Relaxed point defects in RuMg2Br6 (R-3)

Each is one defect in a periodic cell, named by the atoms that it adds and removes. Nearby atoms may have rearranged, and its site needn't be the most stable one. Unless it was free, the lattice is the bulk crystal's, which may come from another functional.

One Br vacancy (Br35Mg12Ru6, charge -1), loosely relaxed in r2SCAN+rVV10:
53
Lattice="3.2605 9.4123 -6.1731 9.7816 1.8825 6.1731 9.7816 -1.8825 -6.1731" pbc="T T T"
Br 12.231 5.778 -10.949
Br 10.955 3.831 -7.648
Br 7.544 5.58 -7.628
Br 14.116 5.59 -7.618
Br 10.805 7.625 -7.623
Br 17.367 7.586 -7.603
Mg 9.828 1.889 -6.265
Ru 6.537 3.764 -6.18
Ru 13.034 3.779 -6.171
Mg 9.677 5.707 -6.171
Mg 13.027 7.521 -6.161
Mg 19.678 7.573 -6.175
Ru 9.702 9.413 -6.154
Mg 16.334 5.639 -6.141
Ru 16.343 9.402 -6.141
Mg 6.101 7.894 -5.977
Br 8.991 -0.118 -4.774
Br 5.529 1.919 -4.707
Br 11.98 1.95 -4.741
Br 8.625 3.754 -4.724
Br 15.126 3.756 -4.695
Br 5.478 5.587 -4.744
Br 11.951 5.597 -4.705
Br 18.588 5.595 -4.704
Br 8.593 7.65 -4.693
Br 15.264 7.59 -4.697
Br 11.831 9.407 -4.714
Br 18.457 9.401 -4.681
Br 14.094 9.414 -1.655
Br 17.452 0.006 -1.484
Br 4.269 3.849 -1.451
Br 10.826 3.811 -1.458
Br 17.358 3.836 -1.469
Br 14.229 5.618 -1.484
Br 10.834 7.441 -1.465
Br 4.384 0.009 -1.433
Br 10.986 -0.009 -1.429
Br 7.548 1.786 -1.447
Br 14.121 1.793 -1.438
Br 7.674 5.631 -1.436
Mg 13.09 7.542 -0.073
Ru 0.463 0.002 -0.041
Mg 16.424 1.839 0.017
Mg 9.764 1.878 0.022
Mg 6.405 3.704 -0.008
Mg 13.082 3.745 0.002
Ru 9.785 5.637 -0.003
Mg 2.837 1.519 0.209
Br 8.684 3.835 1.444
Br 11.904 5.648 1.424
Br 5.331 1.768 1.474
Br 12.015 1.814 1.464
Br 10.849 3.763 4.516

One Mg vacancy (Br36Mg11Ru6, charge -2), loosely relaxed in r2SCAN+rVV10:
53
Lattice="3.2605 9.4123 -6.1731 9.7816 1.8825 6.1731 9.7816 -1.8825 -6.1731" pbc="T T T"
Br 10.956 3.745 -7.66
Br 14.092 5.486 -7.682
Br 10.757 7.641 -7.66
Br 17.365 7.616 -7.66
Br 7.603 5.562 -7.602
Mg 9.798 1.915 -6.167
Ru 13.043 3.737 -6.186
Mg 9.955 5.747 -6.168
Mg 16.13 5.745 -6.178
Mg 6.55 7.52 -6.186
Mg 19.532 7.517 -6.179
Br 8.751 -0.062 -4.713
Br 11.979 1.924 -4.707
Br 15.133 3.738 -4.716
Br 8.615 3.783 -4.731
Br 12.013 5.501 -4.699
Br 5.476 5.568 -4.718
Br 18.496 5.572 -4.736
Br 8.713 7.621 -4.695
Br 15.315 7.649 -4.698
Br 21.77 7.593 -4.718
Br 5.349 9.386 -4.712
Br 11.805 9.431 -4.696
Br 18.432 9.413 -4.707
Br 4.385 0.006 -1.471
Br 11.022 0.037 -1.493
Br 17.473 0.005 -1.456
Br 1.039 1.809 -1.459
Br 7.551 1.812 -1.48
Br 14.136 1.84 -1.478
Br 4.313 3.784 -1.478
Br 17.358 3.83 -1.464
Br 14.208 5.654 -1.467
Br 10.835 7.451 -1.468
Br 14.083 9.472 -1.465
Br 10.798 3.805 -1.436
Br 7.689 5.677 -1.438
Ru 6.499 0.013 -0.001
Ru 13.068 0.011 -0.011
Mg 9.781 1.681 -0.001
Mg 3.268 1.882 0.018
Mg 16.305 1.873 0.015
Mg 13.018 3.738 -0.032
Mg 6.533 3.766 -0.013
Ru 9.78 5.641 0
Ru 16.307 5.645 -0.004
Mg 13.038 7.525 -0.005
Ru 13.042 11.288 0
Br 8.749 3.819 1.439
Br 5.457 1.845 1.473
Br 12.028 1.818 1.47
Br 15.244 3.834 1.454
Br 11.882 5.639 1.459

One Mg vacancy (Br36Mg11Ru6, charge -1, atomic moments summing to 0.9 μB), loosely relaxed in r2SCAN+rVV10:
53
Lattice="3.2605 9.4123 -6.1731 9.7816 1.8825 6.1731 9.7816 -1.8825 -6.1731" pbc="T T T"
Br 10.963 3.757 -7.654
Br 10.762 7.649 -7.654
Br 17.353 7.615 -7.655
Br 14.078 5.494 -7.641
Br 7.6 5.56 -7.61
Mg 9.784 1.91 -6.173
Ru 13.042 3.761 -6.176
Mg 9.927 5.732 -6.165
Mg 16.173 5.715 -6.175
Mg 6.536 7.507 -6.184
Mg 19.553 7.506 -6.185
Ru 9.786 9.408 -6.181
Ru 16.292 9.406 -6.181
Br 8.757 -0.063 -4.706
Br 11.993 1.938 -4.712
Br 15.127 3.74 -4.705
Br 8.615 3.781 -4.731
Br 12.03 5.505 -4.71
Br 5.478 5.565 -4.71
Br 18.499 5.574 -4.733
Br 8.722 7.622 -4.698
Br 21.77 7.596 -4.712
Br 15.3 7.657 -4.726
Br 5.348 9.386 -4.71
Br 11.808 9.422 -4.724
Br 18.407 9.417 -4.729
Br 4.406 0.008 -1.461
Br 11.028 0.023 -1.474
Br 17.471 0.006 -1.457
Br 1.041 1.808 -1.459
Br 7.552 1.807 -1.484
Br 14.123 1.813 -1.46
Br 4.304 3.801 -1.46
Br 17.356 3.837 -1.474
Br 14.211 5.655 -1.473
Br 10.837 7.445 -1.476
Br 14.081 9.476 -1.467
Br 10.802 3.81 -1.442
Br 7.69 5.67 -1.449
Mg 9.778 1.729 -0.003
Mg 3.251 1.87 0.016
Mg 16.328 1.89 0.013
Mg 6.544 3.773 -0.014
Mg 13.021 3.76 -0.025
Ru 9.778 5.643 -0.002
Ru 16.302 5.645 -0.006
Mg 13.039 7.525 -0.002
Ru 13.041 11.287 0.002
Br 8.747 3.821 1.443
Br 5.465 1.824 1.455
Br 12.02 1.812 1.469
Br 15.246 3.833 1.456
Br 11.875 5.639 1.463

One Ru vacancy (Br36Mg12Ru5, charge -2), relaxed in r2SCAN+rVV10:
53
Lattice="3.2605 9.4123 -6.1731 9.7816 1.8825 6.1731 9.7816 -1.8825 -6.1731" pbc="T T T"
Br 10.949 3.768 -7.587
Br 7.58 5.576 -7.631
Br 14.096 5.575 -7.639
Br 10.834 7.593 -7.643
Br 17.353 7.597 -7.605
Mg 9.782 1.744 -6.174
Ru 6.522 3.767 -6.173
Ru 13.053 3.774 -6.153
Mg 9.764 5.634 -6.174
Mg 16.316 5.661 -6.178
Mg 13.042 7.53 -6.19
Mg 6.396 7.596 -6.191
Mg 19.684 7.607 -6.183
Ru 16.291 9.411 -6.161
Br 12.008 1.974 -4.688
Br 8.618 3.769 -4.717
Br 15.152 3.77 -4.698
Br 5.485 5.57 -4.701
Br 12.003 5.594 -4.699
Br 18.509 5.572 -4.737
Br 8.74 7.597 -4.749
Br 15.242 7.587 -4.713
Br 11.881 9.404 -4.706
Br 18.368 9.406 -4.693
Br 8.672 0.063 -4.605
Br 21.692 7.474 -4.617
Br 5.498 9.397 -4.619
Br 17.326 0.018 -1.554
Br 1.132 1.941 -1.556
Br 14.15 9.352 -1.568
Br 4.455 0.007 -1.478
Br 10.943 0.01 -1.466
Br 7.582 1.829 -1.462
Br 10.819 3.82 -1.474
Br 17.336 3.844 -1.471
Br 7.673 5.644 -1.474
Br 14.206 5.645 -1.454
Br 10.815 7.442 -1.486
Br 14.083 1.819 -1.425
Br 4.313 3.842 -1.437
Ru 6.534 0.006 -0.012
Mg 3.14 1.809 0.01
Mg 16.427 1.818 0.019
Mg 9.781 1.884 0.017
Mg 6.506 3.754 0.005
Mg 13.057 3.779 0.001
Ru 9.773 5.642 -0.019
Mg 13.041 7.67 0.001
Br 5.47 1.818 1.433
Br 11.875 5.646 1.415
Br 11.988 1.82 1.471
Br 8.727 3.841 1.465
Br 15.244 3.84 1.456

One interstitial Br atom (Br37Mg12Ru6, charge +1), loosely relaxed in r2SCAN+rVV10:
55
Lattice="3.2605 9.4123 -6.1731 9.7816 1.8825 6.1731 9.7816 -1.8825 -6.1731" pbc="T T T"
Br 11.97 5.788 -10.838
Br 11.005 3.732 -7.765
Br 10.9 7.634 -7.701
Br 14.125 5.596 -7.635
Br 17.345 7.705 -7.438
Mg 9.71 1.902 -6.293
Mg 9.894 5.549 -6.34
Mg 6.465 7.268 -6.343
Ru 13.047 3.762 -6.235
Mg 13.084 7.558 -6.172
Mg 16.285 5.67 -6.092
Mg 19.534 7.581 -6.054
Ru 9.854 9.354 -6.135
Br 8.5 0.039 -4.794
Br 11.932 2.032 -4.774
Br 8.578 3.766 -4.837
Br 5.376 5.377 -4.803
Br 12.058 5.542 -4.767
Br 15.093 3.742 -4.715
Br 18.502 5.585 -4.658
Br 9.303 7.464 -4.682
Br 11.952 9.483 -4.717
Br 18.357 9.503 -4.654
Br 11.337 -1.304 -4.563
Br 15.231 7.658 -4.639
Br 6.753 8.285 -4.084
Br 17.301 3.799 -1.614
Br 14.138 5.663 -1.552
Br 17.396 7.384 -1.56
Br 17.403 -0.005 -1.493
Br 7.525 1.794 -1.462
Br 13.98 1.825 -1.515
Br 4.311 3.797 -1.494
Br 10.748 3.895 -1.512
Br 7.648 5.696 -1.451
Br 10.936 0.072 -1.41
Br 10.777 7.521 -1.419
Br 14.008 9.571 -1.394
Br 4.412 -0.085 -1.313
Mg 16.158 1.917 -0.123
Mg 12.966 3.805 -0.061
Ru 16.254 5.576 -0.124
Ru 19.434 0.097 0.016
Mg 3.249 1.928 0.005
Mg 9.773 1.969 -0.01
Mg 6.503 3.774 -0.005
Ru 9.734 5.682 0.005
Mg 12.959 7.506 -0.002
Ru 12.995 0.086 0.088
Br 15.175 3.836 1.379
Br 5.495 1.766 1.471
Br 11.95 1.924 1.5
Br 8.686 3.868 1.456
Br 11.818 5.649 1.457
Br 10.774 3.696 4.67

One interstitial Br atom (Br37Mg12Ru6, charge -1), loosely relaxed in r2SCAN+rVV10:
55
Lattice="3.2605 9.4123 -6.1731 9.7816 1.8825 6.1731 9.7816 -1.8825 -6.1731" pbc="T T T"
Br 12.058 5.755 -10.921
Br 10.908 3.723 -7.685
Br 10.911 7.651 -7.708
Br 13.779 5.593 -7.477
Br 17.471 7.875 -7.456
Mg 16.293 5.649 -6.548
Mg 9.806 5.614 -6.31
Mg 9.752 1.862 -6.228
Ru 12.94 3.733 -6.117
Mg 19.596 7.546 -6.053
Mg 13.014 7.563 -6.044
Mg 6.527 7.527 -5.814
Br 5.354 5.304 -4.898
Br 9.034 7.582 -4.877
Br 5.204 9.671 -4.89
Br 8.683 -0.04 -4.78
Br 8.571 3.748 -4.809
Br 15.1 3.801 -4.765
Br 11.933 1.892 -4.699
Br 18.473 5.551 -4.741
Br 15.303 7.584 -4.725
Br 11.909 9.452 -4.665
Br 11.91 5.522 -4.649
Br 18.441 9.48 -4.607
Br 6.519 7.529 -3.086
Br 17.366 3.747 -1.587
Br 14.163 5.578 -1.572
Br 17.397 -0.041 -1.524
Br 7.625 1.87 -1.479
Br 4.323 3.884 -1.465
Br 17.298 7.47 -1.456
Br 4.461 -0.034 -1.416
Br 10.991 0.015 -1.373
Br 14.062 1.868 -1.437
Br 10.88 3.798 -1.399
Br 10.764 7.419 -1.43
Br 14.129 9.503 -1.442
Br 7.84 5.384 -1.29
Ru 6.622 0.023 -0.066
Mg 3.266 1.938 -0.123
Mg 16.29 1.858 -0.071
Ru 16.271 5.535 -0.136
Mg 13.007 7.51 -0.125
Mg 9.808 1.898 0.049
Ru 13.071 0.107 0.132
Mg 6.512 3.709 0.116
Mg 13.053 3.787 0.067
Ru 9.839 5.574 0.114
Br 15.28 3.776 1.434
Br 5.458 1.758 1.452
Br 11.946 5.686 1.521
Br 11.975 1.896 1.581
Br 8.758 3.785 1.574
Br 10.802 3.74 4.593
Ru 9.724 1.95 6.053

One interstitial Mg atom (Br36Mg13Ru6, charge +2), relaxed in r2SCAN+rVV10:
55
Lattice="3.2605 9.4123 -6.1731 9.7816 1.8825 6.1731 9.7816 -1.8825 -6.1731" pbc="T T T"
Br 10.903 3.759 -7.676
Br 14.099 5.599 -7.698
Br 17.294 7.576 -7.672
Br 7.542 5.57 -7.6
Br 10.793 7.61 -7.626
Ru 13.032 3.774 -6.226
Mg 19.47 7.534 -6.236
Mg 6.561 7.605 -6.233
Ru 16.293 9.392 -6.181
Mg 9.717 1.796 -6.085
Mg 9.723 5.731 -6.109
Mg 16.368 5.654 -6.123
Mg 12.973 7.637 -6.145
Ru 3.284 9.386 -6.143
Br 11.998 1.986 -4.751
Br 15.109 3.761 -4.768
Br 12.001 5.567 -4.759
Br 8.608 3.764 -4.704
Br 5.429 5.585 -4.703
Br 18.537 5.603 -4.674
Br 21.788 7.523 -4.708
Br 8.696 7.648 -4.682
Br 15.213 7.582 -4.74
Br 5.359 9.379 -4.674
Br 18.38 9.363 -4.699
Br 11.843 9.451 -4.67
Br 8.734 -0.14 -4.643
Mg 3.254 5.641 -3.08
Br 10.937 0.024 -1.463
Br 4.44 0.057 -1.486
Br 14.131 1.744 -1.498
Br 4.323 3.814 -1.511
Br 14.24 5.577 -1.505
Br 10.79 7.464 -1.506
Br 14.122 9.514 -1.502
Br 17.494 -0.026 -1.427
Br 1.031 1.794 -1.422
Br 7.592 1.832 -1.442
Br 17.342 3.821 -1.426
Br 10.852 3.867 -1.424
Br 7.724 5.653 -1.44
Mg 13.054 7.509 -0.295
Mg 13.105 3.648 -0.06
Ru 6.508 0.039 0.012
Mg 16.299 1.832 0.036
Mg 9.803 1.902 0.036
Ru 16.291 5.61 0.019
Ru 9.794 5.682 0.029
Mg 3.229 1.826 0.058
Mg 6.642 3.766 0.061
Br 12.022 1.807 1.473
Br 5.469 1.865 1.453
Br 15.253 3.805 1.475
Br 8.792 3.882 1.532
Br 11.934 5.676 1.471

One interstitial Mg atom (Br36Mg13Ru6, charge +1, atomic moments summing to 1 μB), relaxed in r2SCAN+rVV10:
55
Lattice="3.2605 9.4123 -6.1731 9.7816 1.8825 6.1731 9.7816 -1.8825 -6.1731" pbc="T T T"
Br 12.029 5.631 -10.846
Br 10.787 3.812 -7.69
Br 14.114 5.717 -7.715
Br 17.32 7.594 -7.655
Br 10.804 7.604 -7.603
Br 7.546 5.581 -7.546
Ru 13.006 3.809 -6.356
Mg 16.319 5.654 -6.161
Mg 19.49 7.523 -6.194
Mg 6.555 7.604 -6.191
Ru 16.302 9.395 -6.163
Mg 9.742 1.833 -6.132
Ru 6.506 3.725 -6.138
Mg 12.96 7.591 -6.073
Ru 3.283 9.387 -6.148
Mg 9.775 5.73 -6.034
Br 15.102 3.754 -4.853
Br 12.001 1.984 -4.836
Br 8.741 -0.122 -4.674
Br 8.597 3.743 -4.68
Br 5.425 5.581 -4.674
Br 18.504 5.593 -4.693
Br 15.239 7.593 -4.707
Br 8.678 7.676 -4.654
Br 5.37 9.431 -4.709
Br 18.398 9.371 -4.689
Br 11.84 9.491 -4.654
Br 11.898 5.764 -4.582
Mg 3.299 5.543 -2.901
Br 4.493 3.528 -1.732
Br 4.448 -0.015 -1.487
Br 14.117 1.745 -1.505
Br 7.636 1.79 -1.454
Br 14.23 5.592 -1.482
Br 7.743 5.666 -1.475
Br 10.802 7.48 -1.467
Br 14.122 9.495 -1.482
Br 10.939 0.019 -1.421
Br 17.489 -0.047 -1.43
Br 17.326 3.827 -1.438
Br 10.857 3.862 -1.419
Mg 13.053 7.515 -0.22
Mg 13.098 3.653 -0.053
Ru 6.513 0.031 0.016
Mg 16.308 1.821 0.007
Mg 3.259 1.884 -0.035
Mg 9.801 1.902 0.046
Mg 6.572 3.765 -0.037
Ru 9.786 5.678 0.026
Br 5.466 1.87 1.432
Br 15.261 3.761 1.442
Br 12.026 1.811 1.489
Br 8.741 3.88 1.49
Br 11.917 5.672 1.498
Br 10.793 3.659 4.707

One interstitial Ru atom (Br36Mg12Ru7, charge +2), loosely relaxed in r2SCAN+rVV10:
55
Lattice="3.2605 9.4123 -6.1731 9.7816 1.8825 6.1731 9.7816 -1.8825 -6.1731" pbc="T T T"
Br 11.953 5.708 -10.76
Br 11.027 3.779 -7.796
Br 14.058 5.489 -7.808
Br 10.778 7.634 -7.67
Br 17.305 7.568 -7.683
Br 7.531 5.566 -7.587
Ru 13.037 3.771 -6.215
Mg 16.37 5.62 -6.175
Mg 9.751 5.753 -6.152
Mg 19.465 7.524 -6.211
Mg 6.561 7.613 -6.215
Mg 12.946 7.63 -6.194
Ru 16.289 9.38 -6.196
Mg 9.745 1.785 -6.132
Ru 6.484 3.757 -6.096
Ru 3.278 9.333 -6.083
Br 11.99 1.979 -4.751
Br 8.668 3.768 -4.763
Br 15.125 3.764 -4.768
Br 12.001 5.589 -4.773
Br 15.19 7.54 -4.816
Br 8.739 -0.12 -4.653
Br 5.483 1.918 -4.658
Br 18.517 5.604 -4.662
Br 8.714 7.669 -4.7
Br 5.378 9.393 -4.658
Br 18.358 9.355 -4.688
Br 11.832 9.455 -4.7
Br 5.529 5.59 -4.579
Ru 3.271 5.635 -3.319
Br 4.251 3.904 -1.618
Br 10.94 0.017 -1.486
Br 4.416 0.07 -1.5
Br 14.13 1.762 -1.474
Br 7.582 1.856 -1.475
Br 17.496 -0.046 -1.399
Br 10.876 3.875 -1.393
Br 17.332 3.859 -1.405
Br 14.202 5.61 -1.406
Br 7.798 5.653 -1.447
Br 10.848 7.474 -1.425
Br 14.101 9.452 -1.427
Mg 13.051 7.508 -0.073
Ru 6.501 0.056 -0.024
Mg 3.188 1.848 0.014
Mg 16.299 1.831 0.05
Mg 9.797 1.897 0.02
Mg 13.106 3.645 -0.002
Mg 6.637 3.8 0.016
Ru 9.845 5.693 0.088
Br 5.441 1.898 1.375
Br 12.007 1.769 1.483
Br 8.769 3.866 1.52
Br 11.894 5.587 1.602
Br 10.77 3.618 4.742

One interstitial Ru atom (Br36Mg12Ru7, charge +1, atomic moments summing to 1 μB), loosely relaxed in r2SCAN+rVV10:
55
Lattice="3.2605 9.4123 -6.1731 9.7816 1.8825 6.1731 9.7816 -1.8825 -6.1731" pbc="T T T"
Ru 13.044 7.471 -12.261
Br 11.916 5.763 -10.732
Br 14.025 5.509 -7.803
Br 10.78 7.613 -7.654
Br 17.331 7.586 -7.673
Br 10.861 3.766 -7.633
Br 7.571 5.562 -7.627
Ru 13.005 3.769 -6.223
Mg 16.347 5.627 -6.216
Mg 19.501 7.512 -6.17
Mg 6.571 7.566 -6.192
Mg 12.961 7.595 -6.214
Ru 16.285 9.39 -6.194
Mg 9.741 1.834 -6.145
Ru 6.559 3.75 -6.137
Mg 9.75 5.679 -6.133
Br 15.122 3.766 -4.806
Br 15.197 7.545 -4.812
Br 8.741 -0.097 -4.658
Br 5.496 1.946 -4.668
Br 11.998 1.962 -4.735
Br 8.655 3.742 -4.681
Br 5.668 5.587 -4.651
Br 12.011 5.594 -4.747
Br 18.484 5.59 -4.674
Br 8.753 7.667 -4.71
Br 5.376 9.392 -4.672
Br 11.852 9.443 -4.712
Br 18.351 9.366 -4.689
Ru 3.262 5.668 -3.4
Br 4.227 3.899 -1.622
Br 4.418 0.043 -1.487
Br 10.942 0.019 -1.492
Br 14.114 1.789 -1.451
Br 7.587 1.85 -1.501
Br 7.779 5.664 -1.472
Br 17.48 -0.047 -1.396
Br 17.331 3.785 -1.437
Br 10.874 3.87 -1.398
Br 14.229 5.625 -1.398
Br 10.891 7.474 -1.384
Br 14.096 9.456 -1.411
Mg 6.586 3.798 -0.051
Ru 6.518 0.053 -0.03
Mg 3.197 1.858 -0.001
Mg 9.792 1.897 0.009
Mg 13.096 3.702 0.032
Mg 13.124 7.513 0.011
Mg 16.301 1.846 0.053
Ru 9.83 5.684 0.077
Br 5.451 1.894 1.373
Br 11.999 1.776 1.482
Br 8.724 3.852 1.475
Br 11.849 5.577 1.62
Br 10.783 3.631 4.741

Br in place of one Mg atom (Br37Mg11Ru6, charge +1), loosely relaxed in r2SCAN+rVV10:
54
Lattice="3.2605 9.4123 -6.1731 9.7816 1.8825 6.1731 9.7816 -1.8825 -6.1731" pbc="T T T"
Br 12.605 7.153 -7.817
Br 10.24 7.852 -7.772
Br 14.403 5.184 -7.673
Br 11.021 3.811 -7.62
Br 7.585 5.566 -7.582
Br 17.35 7.611 -7.634
Mg 9.792 1.916 -6.192
Ru 13.12 3.72 -6.154
Ru 6.528 3.756 -6.151
Mg 19.588 7.525 -6.231
Ru 3.259 9.408 -6.17
Mg 6.475 7.52 -6.141
Mg 9.84 5.634 -6.035
Mg 16.346 5.706 -6.017
Br 12.106 5.541 -4.782
Br 21.774 7.576 -4.764
Br 15.253 7.698 -4.787
Br 11.784 9.384 -4.802
Br 8.764 -0.058 -4.704
Br 5.494 1.947 -4.682
Br 11.968 2.015 -4.662
Br 8.605 3.751 -4.674
Br 5.477 5.546 -4.692
Br 18.587 5.597 -4.667
Br 8.693 7.631 -4.668
Br 18.401 9.396 -4.72
Br 15.164 3.736 -4.63
Br 5.304 9.388 -4.649
Br 11.2 0.314 -1.552
Br 17.499 0.015 -1.484
Br 17.375 3.859 -1.465
Br 14.242 5.646 -1.465
Br 10.838 7.418 -1.472
Br 14.076 9.479 -1.47
Br 4.265 0.099 -1.387
Br 1.041 1.829 -1.435
Br 7.528 1.832 -1.426
Br 14.197 1.84 -1.432
Br 4.314 3.724 -1.4
Br 10.827 3.853 -1.416
Br 7.748 5.644 -1.381
Ru 13.054 0.024 -0.013
Ru 6.425 0.062 0.038
Mg 16.364 1.897 0.02
Mg 13.067 3.77 0.013
Mg 13.053 7.509 -0.024
Mg 9.775 1.81 0.066
Mg 3.188 1.909 0.132
Mg 6.539 3.767 0.065
Ru 9.822 5.635 0.051
Br 12.039 1.817 1.489
Br 8.773 3.838 1.509
Br 11.918 5.647 1.494
Br 5.44 1.846 1.564

Br in place of one Mg atom (Br37Mg11Ru6, charge -1), loosely relaxed in r2SCAN+rVV10:
54
Lattice="3.2605 9.4123 -6.1731 9.7816 1.8825 6.1731 9.7816 -1.8825 -6.1731" pbc="T T T"
Ru 13.053 7.519 -12.297
Br 12.007 5.709 -10.824
Br 14.28 5.265 -7.776
Br 12.759 8.238 -7.765
Br 17.476 7.607 -7.653
Br 10.959 3.786 -7.636
Br 10.28 7.558 -7.639
Br 7.544 5.539 -7.534
Mg 9.804 1.929 -6.204
Ru 13.075 3.733 -6.194
Mg 16.23 5.678 -6.205
Ru 6.508 3.726 -6.122
Mg 6.479 7.493 -6.092
Mg 19.608 7.489 -6.139
Ru 9.622 9.398 -6.111
Mg 9.847 5.595 -5.973
Br 12.071 5.59 -4.778
Br 15.334 7.664 -4.835
Br 8.768 -0.019 -4.726
Br 5.464 1.911 -4.652
Br 11.961 1.998 -4.691
Br 15.147 3.746 -4.699
Br 18.518 5.556 -4.71
Br 11.719 9.441 -4.675
Br 18.469 9.398 -4.666
Br 8.589 3.714 -4.643
Br 5.467 5.508 -4.65
Br 8.643 7.592 -4.594
Br 5.329 9.391 -4.622
Br 11.5 0.326 -1.673
Br 14.288 1.893 -1.452
Br 17.38 3.85 -1.456
Br 4.255 0.009 -1.401
Br 17.506 -0.009 -1.419
Br 1.031 1.802 -1.43
Br 7.48 1.758 -1.424
Br 4.291 3.722 -1.429
Br 10.82 3.79 -1.413
Br 7.748 5.614 -1.423
Br 14.213 5.645 -1.432
Br 10.872 7.411 -1.424
Br 14.063 9.444 -1.406
Ru 13.193 0.021 -0.03
Mg 9.73 1.712 0.034
Mg 6.51 3.764 0.02
Mg 13.05 3.753 0.021
Ru 9.802 5.607 0.041
Mg 3.212 1.894 0.104
Mg 16.38 1.892 0.053
Mg 13.042 7.492 0.069
Br 12.045 1.764 1.448
Br 5.425 1.849 1.541
Br 8.747 3.792 1.47
Br 11.888 5.603 1.523

Br in place of one Mg atom (Br37Mg11Ru6, charge -3), loosely relaxed in r2SCAN+rVV10:
54
Lattice="3.2605 9.4123 -6.1731 9.7816 1.8825 6.1731 9.7816 -1.8825 -6.1731" pbc="T T T"
Br 14.051 5.223 -8.034
Br 10.887 3.701 -7.71
Br 10.466 7.624 -7.657
Br 17.415 7.59 -7.617
Br 7.612 5.512 -7.504
Ru 13 3.669 -6.305
Mg 9.791 1.915 -6.185
Mg 15.315 6.37 -6.22
Mg 6.513 7.505 -6.195
Ru 3.275 9.407 -6.168
Mg 9.878 5.698 -6.106
Mg 19.537 7.448 -6.117
Br 13.232 7.734 -5.869
Br 15.101 3.919 -4.885
Br 11.994 1.884 -4.81
Br 8.828 -0.043 -4.683
Br 8.541 3.706 -4.705
Br 5.462 5.522 -4.749
Br 18.65 5.55 -4.683
Br 21.806 7.587 -4.733
Br 5.371 9.381 -4.744
Br 18.642 9.535 -4.686
Br 11.804 5.146 -4.601
Br 8.602 7.622 -4.643
Br 16.027 7.825 -4.332
Br 11.345 9.783 -4.336
Br 11.469 0.302 -1.801
Br 4.356 3.737 -1.558
Br 4.306 -0.019 -1.535
Br 14.3 1.921 -1.534
Br 17.38 3.839 -1.491
Br 7.771 5.64 -1.502
Br 14.202 5.647 -1.513
Br 10.875 7.424 -1.481
Br 14.06 9.462 -1.474
Br 17.476 0.023 -1.383
Br 7.603 1.723 -1.383
Br 10.792 3.769 -1.414
Mg 3.246 1.874 -0.094
Mg 12.973 3.715 -0.097
Ru 13.312 0.104 -0.008
Mg 16.39 1.946 0.014
Mg 6.637 3.867 -0.04
Ru 9.809 5.622 0.006
Ru 16.269 5.596 -0.004
Mg 13.019 7.478 -0.013
Ru 6.331 0.057 0.057
Mg 9.83 0.881 0.051
Br 12.033 1.788 1.426
Br 5.319 1.977 1.425
Br 15.213 3.806 1.458
Br 8.731 3.887 1.484
Br 11.923 5.597 1.459
Br 10.795 3.679 4.67

Br in place of one Mg atom (Br37Mg11Ru6, charge -2, atomic moments summing to 0.8 μB), relaxed in r2SCAN+rVV10:
54
Lattice="3.2605 9.4123 -6.1731 9.7816 1.8825 6.1731 9.7816 -1.8825 -6.1731" pbc="T T T"
Ru 13.049 7.53 -12.291
Br 12.015 5.707 -10.825
Br 14.341 5.21 -7.79
Br 12.792 8.064 -7.804
Br 10.067 7.522 -7.651
Br 17.487 7.638 -7.653
Br 10.965 3.798 -7.637
Br 7.469 5.495 -7.527
Mg 9.799 1.939 -6.207
Ru 13.09 3.715 -6.204
Mg 16.227 5.725 -6.195
Ru 6.473 3.707 -6.114
Mg 6.485 7.495 -6.097
Mg 19.6 7.502 -6.126
Ru 9.571 9.407 -6.099
Mg 9.84 5.643 -5.995
Br 15.344 7.721 -4.866
Br 12.07 5.583 -4.796
Br 8.796 -0.004 -4.705
Br 11.944 2.025 -4.695
Br 8.58 3.729 -4.663
Br 15.16 3.757 -4.703
Br 5.439 5.498 -4.655
Br 18.509 5.558 -4.7
Br 11.689 9.403 -4.674
Br 5.445 1.889 -4.623
Br 8.604 7.606 -4.56
Br 5.33 9.394 -4.618
Br 18.527 9.38 -4.626
Br 11.571 0.494 -1.709
Br 17.377 3.849 -1.451
Br 17.51 -0.005 -1.418
Br 4.199 0.051 -1.382
Br 7.462 1.73 -1.435
Br 1.039 1.809 -1.42
Br 14.377 1.951 -1.448
Br 4.313 3.708 -1.432
Br 10.815 3.815 -1.405
Br 7.758 5.617 -1.407
Br 14.183 5.63 -1.426
Br 10.862 7.436 -1.427
Br 14.057 9.452 -1.399
Mg 9.76 1.487 -0.091
Ru 13.281 0.104 -0.03
Mg 6.541 3.747 0.026
Mg 13.035 3.723 0.017
Ru 9.818 5.616 0.041
Mg 3.221 1.912 0.146
Mg 16.399 1.882 0.102
Mg 13.026 7.492 0.063
Br 8.782 3.747 1.422
Br 12.045 1.784 1.456
Br 11.899 5.604 1.533
Br 5.44 1.883 1.579
